Relaxed structures from a DFT study of the aqueous cleavage of the Si-H bond of Si-H at a corner of a ten-atom cage cut from silicon and capped with H, as on a (111) face (a cluster model of silicon) by OH⁻; 3 further explicit waters

They can include metastable forms and fragments. Learned potentials proposed many of the starting structures.

The reactants' complex (23 H, 4 O and 10 Si atoms, charge -1, singlet), relaxed in B3LYP-D4 in a continuum of water:
37
pbc="F F F"
Si 1.138 -3.326 -1.885
Si -0.461 -1.654 -2.279
Si -2.297 -1.962 -0.851
Si -1.594 -1.894 1.387
Si 0.008 -3.57 1.752
Si 1.855 -3.221 0.347
Si 2.772 -1.103 0.77
Si 1.167 0.569 0.392
H 1.781 1.902 0.666
Si 0.484 0.451 -1.849
Si -0.637 0.199 1.847
O -2.972 2.54 -0.694
O 1.107 4.236 -1.354
O 0.118 3.938 2.416
O -1.071 4.152 0.096
H 2.298 -3.136 -2.799
H 0.551 -4.666 -2.164
H -0.914 -1.719 -3.699
H -2.944 -3.274 -1.135
H -3.306 -0.894 -1.096
H -2.765 -2.12 2.285
H 0.443 -3.547 3.176
H -0.584 -4.91 1.478
H 2.884 -4.273 0.596
H 3.246 -1.035 2.181
H 3.949 -0.883 -0.116
H -0.522 1.505 -2.148
H 1.658 0.674 -2.738
H -0.139 0.218 3.251
H -1.664 1.262 1.707
H -2.554 1.91 -1.298
H 0.261 4.196 -0.792
H 1.762 3.736 -0.846
H -2.219 3.158 -0.397
H 0.948 3.478 2.226
H -1.438 5.047 0.055
H -0.347 4.015 1.514

The products' complex (23 H, 4 O and 10 Si atoms, charge -1, singlet), relaxed in B3LYP-D4 in a continuum of water:
37
pbc="F F F"
Si 0.583 -3.478 -1.577
Si 2.15 -2.203 -0.386
Si 3.067 -0.603 -1.835
Si 1.367 0.81 -2.619
Si -0.201 -0.478 -3.795
Si -1.132 -2.082 -2.36
Si -2.157 -1.004 -0.542
Si -0.648 0.316 0.711
H 1.751 2.415 2.668
Si 1.09 -1.125 1.412
Si 0.319 1.859 -0.797
O -1.38 1.053 1.955
O -1.197 3.691 2.161
O -3.998 0.817 2.268
O -0.488 0.622 4.414
H 0.011 -4.534 -0.694
H 1.246 -4.163 -2.722
H 3.236 -3.097 0.116
H 3.741 -1.278 -2.981
H 4.099 0.198 -1.117
H 1.956 1.832 -3.535
H -1.277 0.403 -4.333
H 0.452 -1.147 -4.955
H -2.133 -2.898 -3.11
H -3.272 -0.16 -1.066
H -2.782 -2.044 0.327
H 2.123 -0.367 2.176
H 0.559 -2.171 2.335
H -0.721 2.788 -1.328
H 1.333 2.705 -0.102
H -4.391 1.192 1.467
H -0.271 3.85 2.394
H 1.689 2.815 3.313
H -1.26 2.695 2.077
H -3.009 0.912 2.132
H -0.82 0.78 3.482
H 0.366 1.077 4.443

An intermediate (23 H, 4 O and 10 Si atoms, charge -1, singlet), relaxed in B3LYP-D4 in a continuum of water:
37
pbc="F F F"
Si 3.426 0.56 1.408
Si 2.186 -0.489 -0.285
Si 1.487 1.114 -1.842
Si 0.243 2.778 -0.761
Si 1.535 3.729 0.951
Si 2.007 2.055 2.519
Si -0.012 0.89 2.894
Si -1.595 -0.339 0.864
H -2.397 -0.615 2.091
Si 0.324 -1.641 0.574
Si -1.751 1.862 0.084
O -1.32 -4.171 -2.763
O -1.712 -1.458 -2.87
O -2.628 -1.185 -0.317
O -2.857 -3.967 -0.369
H 3.933 -0.49 2.34
H 4.628 1.218 0.814
H 3.048 -1.488 -0.989
H 0.656 0.468 -2.903
H 2.667 1.714 -2.529
H -0.117 3.831 -1.761
H 0.75 4.838 1.57
H 2.762 4.35 0.368
H 2.757 2.669 3.663
H 0.384 -0.081 3.991
H -0.818 1.896 3.694
H 0.102 -2.795 -0.352
H 0.708 -2.252 1.88
H -2.253 2.759 1.166
H -2.759 1.977 -1.021
H -0.399 -4.347 -2.517
H -2.036 -1.302 -1.945
H -0.918 -0.908 -2.955
H -1.373 -3.187 -2.857
H -3.537 -0.848 -0.373
H -2.33 -4.159 -1.174
H -2.792 -2.989 -0.286
